Relaxed crystal structures

ZrRhGa (P-62m), relaxed in r2SCAN:
{"group": "P-62m", "cell": {"a": 7.227, "c": 3.36}, "sites": [["Zr", "3f", 0.3957, 0, 0], ["Rh", "1a", 0, 0, 0], ["Rh", "2d", "1/3", "2/3", 0.5], ["Ga", "3g", 0.7298, 0, 0.5]]}

TaRhSb (Pnma), relaxed in r2SCAN:
{"group": "Pnma", "cell": {"a": 5.984, "b": 4.467, "c": 7.846}, "sites": [["Ta", "4c", 0.0283, 0.25, 0.7275], ["Rh", "4c", 0.1666, 0.25, 0.0719], ["Sb", "4c", 0.2303, 0.25, 0.4039]]}

TaRhSb (F-43m), relaxed in r2SCAN:
{"group": "F-43m", "cell": {"a": 6.178}, "sites": [["Ta", "4a", 0, 0, 0], ["Rh", "4c", 0.25, 0.25, 0.25], ["Sb", "4b", 0.5, 0.5, 0.5]]}

RhZrTe (F-43m), relaxed in PBE:
{"group": "F-43m", "cell": {"a": 6.38}, "sites": [["Zr", "4a", 0, 0, 0], ["Rh", "4c", 0.25, 0.25, 0.25], ["Te", "4b", 0.5, 0.5, 0.5]]}

WRhB (Pnma), relaxed in PBE:
{"group": "Pnma", "cell": {"a": 6.135, "b": 3.372, "c": 6.849}, "sites": [["W", "4c", 0.0252, 0.25, 0.6679], ["Rh", "4c", 0.1526, 0.25, 0.0564], ["B", "4c", 0.2564, 0.25, 0.3694]]}

WReRh (Ama2), relaxed in r2SCAN:
{"group": "Ama2", "cell": {"a": 4.351, "b": 4.822, "c": 8.432}, "sites": [["Rh", "4b", 0.25, 0.1639, 0], ["W", "4b", 0.25, 0.1724, 0.329], ["Re", "4b", 0.25, 0.1651, 0.6661]]}

Re2Rh (Cmcm), relaxed in r2SCAN:
{"group": "Cmcm", "cell": {"a": 8.276, "b": 4.789, "c": 4.32}, "sites": [["Re", "8g", 0.1683, 0.1634, 0.25], ["Rh", "4c", 0, 0.6628, 0.25]]}

VRhSb (F-43m), relaxed in r2SCAN:
{"group": "F-43m", "cell": {"a": 6.067}, "sites": [["V", "4a", 0, 0, 0], ["Rh", "4c", 0.25, 0.25, 0.25], ["Sb", "4b", 0.5, 0.5, 0.5]]}

NbRhSb (P63mc), relaxed in PBE:
{"group": "P6_3mc", "cell": {"a": 4.474, "c": 13.487}, "sites": [["Sb", "2a", 0, 0, 0], ["Sb", "2b", "1/3", "2/3", 0.2478], ["Rh", "2b", "1/3", "2/3", 0.0545], ["Rh", "2a", 0, 0, 0.305], ["Nb", "2b", "1/3", "2/3", 0.6335], ["Nb", "2b", "1/3", "2/3", 0.8547]]}

RhTiTe (F-43m), relaxed in PBE:
{"group": "F-43m", "cell": {"a": 6.199}, "sites": [["Ti", "4a", 0, 0, 0], ["Rh", "4c", 0.25, 0.25, 0.25], ["Te", "4b", 0.5, 0.5, 0.5]]}

NbRhSb (P63mc), relaxed in r2SCAN:
{"group": "P6_3mc", "cell": {"a": 4.434, "c": 20.647}, "sites": [["Sb", "2a", 0, 0, 0], ["Sb", "2b", "1/3", "2/3", 0.1676], ["Sb", "2b", "1/3", "2/3", 0.8394], ["Rh", "2b", "1/3", "2/3", 0.0422], ["Rh", "2b", "1/3", "2/3", 0.7118], ["Rh", "2a", 0, 0, 0.3716], ["Nb", "2b", "1/3", "2/3", 0.5681], ["Nb", "2a", 0, 0, 0.2499], ["Nb", "2b", "1/3", "2/3", 0.4318]]}
